Relaxed surfaces of Ta3Hf2B6 (Cmmm)

Miller indices refer to the conventional cell with roughly a = 3.2 Å, b = 23.2 Å, c = 3.4 Å. A slab's termination, or an adsorbate's site, needn't be the most stable one. Unless it was free, the lattice is the bulk crystal's, which may come from another functional.

A (010) slab (6 B, 2 Hf and 3 Ta atoms), relaxed in r2SCAN with the first 5 atoms held:
11
Lattice="3.159 0 0 0 3.3483 0 0 0 24.7185" pbc="T T F"
Hf 0 1.674 6.276
B 1.579 0 7.108
B 0 0 8.031
Hf 1.579 1.674 8.905
Ta 0 0 10.824
B 1.579 1.674 11.533
B 0 1.674 12.488
Ta 1.579 0 13.391
B 0 1.674 14.321
B 1.579 1.674 15.253
Ta 0 0 15.901

A (010) slab with H added as an adsorbate (24 B, 1 H, 8 Hf and 12 Ta atoms), relaxed in r2SCAN with the first 20 atoms held:
45
Lattice="0 6.6966 0 -6.3179 -3.3483 0 0 0 24.7185" pbc="T T F"
Hf -3.159 -1.674 6.276
Hf -3.159 1.674 6.276
Hf 0 1.674 6.276
Hf 0 5.022 6.276
B -4.738 0 7.108
B -1.579 0 7.108
B -4.738 3.348 7.108
B -1.579 3.348 7.108
B -3.159 0 8.031
B 0 0 8.031
B -3.159 3.348 8.031
B 0 3.348 8.031
Hf -4.738 -1.674 8.905
Hf -4.738 1.674 8.905
Hf -1.579 1.674 8.905
Hf -1.579 5.022 8.905
Ta -3.159 0 10.824
Ta 0 0 10.824
Ta -3.159 3.348 10.824
Ta 0 3.348 10.824
B -4.738 -1.678 11.532
B -4.738 1.678 11.532
B -1.579 1.674 11.541
B -1.579 5.022 11.541
B -3.155 1.677 12.489
B -0.004 1.672 12.489
B -3.155 5.02 12.489
B -0.004 5.025 12.489
Ta -4.738 0 13.384
Ta -1.58 0 13.404
Ta -4.738 3.348 13.377
Ta -1.579 3.348 13.404
B -3.149 1.686 14.323
B -0.01 1.662 14.323
B -3.149 5.01 14.323
B -0.01 5.035 14.323
B -4.738 -1.636 15.186
B -4.738 1.636 15.186
B -1.579 1.674 15.308
B -1.579 5.022 15.308
Ta -6.308 0 15.886
Ta -3.169 0 15.886
Ta -6.223 3.348 15.954
Ta -3.254 3.348 15.954
H -4.738 3.348 17.234

A (010) slab with H added as an adsorbate (24 B, 1 H, 8 Hf and 12 Ta atoms), relaxed in r2SCAN with the first 24 atoms held:
45
Lattice="0 6.6966 0 -6.3179 -3.3483 0 0 0 24.7185" pbc="T T F"
Ta -3.159 0 6.314
Ta 0 0 6.314
Ta -3.159 3.348 6.314
Ta 0 3.348 6.314
B -4.738 -1.674 6.963
B -4.738 1.674 6.963
B -1.579 1.674 6.963
B -1.579 5.022 6.963
B -3.159 -1.674 7.894
B -3.159 1.674 7.894
B 0 1.674 7.894
B 0 5.022 7.894
Ta -4.738 0 8.826
Ta -1.579 0 8.826
Ta -4.738 3.348 8.826
Ta -1.579 3.348 8.826
B -3.159 -1.674 9.722
B -3.159 1.674 9.722
B 0 1.674 9.722
B 0 5.022 9.722
B -4.738 -1.674 10.688
B -4.738 1.674 10.688
B -1.579 1.674 10.688
B -1.579 5.022 10.688
Ta -3.156 -0.001 11.393
Ta -0.003 0.001 11.393
Ta -3.156 3.349 11.393
Ta -0.003 3.348 11.393
Hf -4.738 -1.674 13.302
Hf -4.738 1.674 13.324
Hf -1.583 1.674 13.314
Hf -1.577 5.023 13.315
B -3.157 0.003 14.187
B -3.156 3.346 14.187
B -0.003 3.351 14.186
B -0.003 6.694 14.186
B -4.739 -0.026 15.085
B -1.58 0 15.126
B -1.58 3.349 15.126
B -4.739 3.375 15.085
Hf -6.316 -1.674 15.921
Hf -3.161 -1.674 15.923
Hf -6.245 1.675 15.99
Hf -3.233 1.675 15.991
H -4.739 1.675 17.396

A (010) slab with H added as an adsorbate (24 B, 1 H, 8 Hf and 12 Ta atoms), relaxed in r2SCAN with the first 20 atoms held:
45
Lattice="0 6.6966 0 -6.3179 -3.3483 0 0 0 24.7185" pbc="T T F"
Hf -3.159 -1.674 6.276
Hf -3.159 1.674 6.276
Hf 0 1.674 6.276
Hf 0 5.022 6.276
B -4.738 0 7.108
B -1.579 0 7.108
B -4.738 3.348 7.108
B -1.579 3.348 7.108
B -3.159 0 8.031
B 0 0 8.031
B -3.159 3.348 8.031
B 0 3.348 8.031
Hf -4.738 -1.674 8.905
Hf -4.738 1.674 8.905
Hf -1.579 1.674 8.905
Hf -1.579 5.022 8.905
Ta -3.159 0 10.824
Ta 0 0 10.824
Ta -3.159 3.348 10.824
Ta 0 3.348 10.824
B -4.74 -1.675 11.535
B -4.74 1.675 11.535
B -1.578 1.673 11.535
B -1.578 5.024 11.535
B -3.159 -1.674 12.488
B -3.159 1.674 12.488
B 0 1.67 12.491
B 0 5.027 12.491
Ta -4.74 0 13.397
Ta -1.576 0 13.389
Ta -4.742 3.348 13.389
Ta -1.578 3.348 13.397
B -3.159 -1.674 14.306
B -3.159 1.674 14.306
B 0 1.673 14.331
B 0 5.024 14.331
B -4.748 -1.682 15.251
B -4.748 1.682 15.251
B -1.57 1.666 15.251
B -1.57 5.03 15.251
Ta -3.164 0 15.872
Ta -3.153 3.348 15.872
Ta 0 3.348 15.914
Ta 0 0 16.018
H 0 0 17.838
